Relaxed surfaces of Ac3Te2Se2 (I213)

Miller indices refer to the conventional cell with roughly a = 9.7 Å. A slab's termination, or an adsorbate's site, needn't be the most stable one. Unless it was free, the lattice is the bulk crystal's, which may come from another functional.

A (100) slab with Se4 beyond the crystal's formula (Ac30Se24Te20), relaxed in r2SCAN+rVV10:
74
Lattice="9.6576 0 0 0 19.3153 0 0 0 28.7438" pbc="T T F"
Te 0.421 8.333 7.267
Te 4.407 10.982 7.267
Ac 7.243 9.658 8.373
Se 7.762 3.348 8.983
Se 6.725 15.967 8.983
Se 6.51 6.727 9.062
Se 7.977 12.588 9.062
Ac 9.541 5.834 9.38
Ac 4.946 13.481 9.38
Ac 4.864 4.063 9.528
Ac 2.414 9.658 9.522
Ac 9.623 15.252 9.528
Se 1.798 3.076 10.373
Se 2.999 6.541 10.389
Se 1.83 12.774 10.389
Se 3.031 16.24 10.373
Te 5.482 0.814 10.956
Te 9.004 18.501 10.956
Te 9.141 8.924 11.109
Te 5.345 10.391 11.109
Ac 2.414 0 11.195
Ac 8.453 2.343 11.709
Ac 6.034 16.973 11.709
Ac 5.779 7.31 11.98
Ac 8.707 12.005 11.98
Te 8.864 5.589 12.64
Te 5.622 13.726 12.64
Te 5.536 4.06 12.697
Te 8.95 15.255 12.697
Ac 2.347 4.807 13.089
Ac 2.482 14.508 13.089
Se 1.708 1.693 13.837
Se 3.075 7.91 13.817
Se 1.753 11.406 13.817
Se 3.121 17.622 13.837
Ac 4.829 1.063 14.372
Ac 0 8.561 14.372
Ac 4.829 10.754 14.372
Ac 0 18.253 14.372
Se 7.95 1.693 14.906
Se 6.582 7.91 14.927
Se 7.904 11.406 14.927
Se 6.536 17.622 14.906
Ac 7.31 4.807 15.655
Ac 7.176 14.508 15.655
Te 4.121 4.06 16.047
Te 0.707 15.255 16.047
Te 0.793 5.589 16.103
Te 4.035 13.726 16.103
Ac 3.878 7.31 16.764
Ac 0.95 12.005 16.764
Ac 1.205 2.343 17.035
Ac 3.624 16.973 17.035
Ac 7.243 0 17.549
Te 0.516 8.924 17.635
Te 4.313 10.391 17.635
Te 4.176 0.814 17.787
Te 0.653 18.501 17.787
Se 7.86 3.076 18.371
Se 6.658 6.541 18.355
Se 7.828 12.774 18.355
Se 6.627 16.24 18.371
Ac 4.794 4.063 19.215
Ac 7.243 9.658 19.222
Ac 0.035 15.252 19.215
Ac 0.117 5.834 19.364
Ac 4.712 13.481 19.364
Se 3.148 6.727 19.682
Se 1.681 12.588 19.682
Se 1.896 3.348 19.76
Se 2.933 15.967 19.76
Ac 2.414 9.658 20.371
Te 9.236 8.333 21.477
Te 5.25 10.982 21.477

A (100) slab with AcSe2Te2 beyond the crystal's formula (Ac16Se12Te12), relaxed in r2SCAN+rVV10:
40
Lattice="9.6576 0 0 0 9.6576 0 0 0 28.7438" pbc="T T F"
Te 1.334 0.427 7.277
Te 8.324 4.402 7.277
Ac 0 7.243 8.355
Se 3.051 6.621 9.004
Se 6.607 7.866 9.004
Ac 5.774 4.853 9.344
Ac 3.884 9.633 9.344
Ac 0 2.414 9.518
Se 6.542 1.798 10.354
Se 3.115 3.031 10.354
Te 8.953 5.353 11.091
Te 0.705 9.133 11.091
Ac 2.404 5.821 11.893
Ac 7.254 8.665 11.893
Te 5.646 5.562 12.633
Te 4.011 8.924 12.633
Ac 4.829 2.414 13.093
Se 7.892 1.741 13.859
Se 1.766 3.088 13.859
Ac 1.033 0 14.372
Ac 8.624 4.829 14.372
Se 1.766 6.57 14.885
Se 7.892 7.917 14.885
Ac 4.829 7.243 15.651
Te 4.011 0.733 16.11
Te 5.646 4.096 16.11
Ac 7.254 0.993 16.85
Ac 2.404 3.836 16.85
Te 0.705 0.524 17.653
Te 8.953 4.304 17.653
Se 3.115 6.627 18.39
Se 6.542 7.86 18.39
Ac 0 7.243 19.225
Ac 3.884 0.024 19.4
Ac 5.774 4.804 19.4
Se 6.607 1.792 19.739
Se 3.051 3.037 19.739
Ac 0 2.414 20.389
Te 8.324 5.256 21.466
Te 1.334 9.231 21.466

A (100) slab with Ac2Se4 beyond the crystal's formula (Ac14Se12Te8), relaxed in r2SCAN+rVV10:
34
Lattice="9.6576 0 0 0 9.6576 0 0 0 26.8831" pbc="T T F"
Se 7.977 1.785 8.104
Se 1.68 3.044 8.104
Ac 0.811 0.153 8.617
Ac 8.847 4.675 8.617
Se 1.74 6.651 9.444
Se 7.917 7.835 9.444
Te 3.991 0.656 10.07
Te 5.666 4.173 10.07
Ac 4.829 7.243 10.228
Ac 7.11 1.174 10.897
Ac 2.548 3.655 10.897
Te 0.713 0.767 11.787
Te 8.945 4.062 11.787
Ac 0 7.243 12.116
Se 3.145 6.531 12.848
Se 6.513 7.955 12.848
Ac 3.704 0 13.442
Ac 5.953 4.829 13.442
Se 6.513 1.702 14.035
Se 3.145 3.126 14.035
Ac 0 2.414 14.768
Te 8.945 5.596 15.097
Te 0.713 8.891 15.097
Ac 2.548 6.003 15.986
Ac 7.11 8.484 15.986
Ac 4.829 2.414 16.655
Te 5.666 5.485 16.813
Te 3.991 9.002 16.813
Se 7.917 1.823 17.439
Se 1.74 3.006 17.439
Ac 8.847 4.982 18.267
Ac 0.811 9.504 18.267
Se 1.68 6.614 18.78
Se 7.977 7.873 18.78
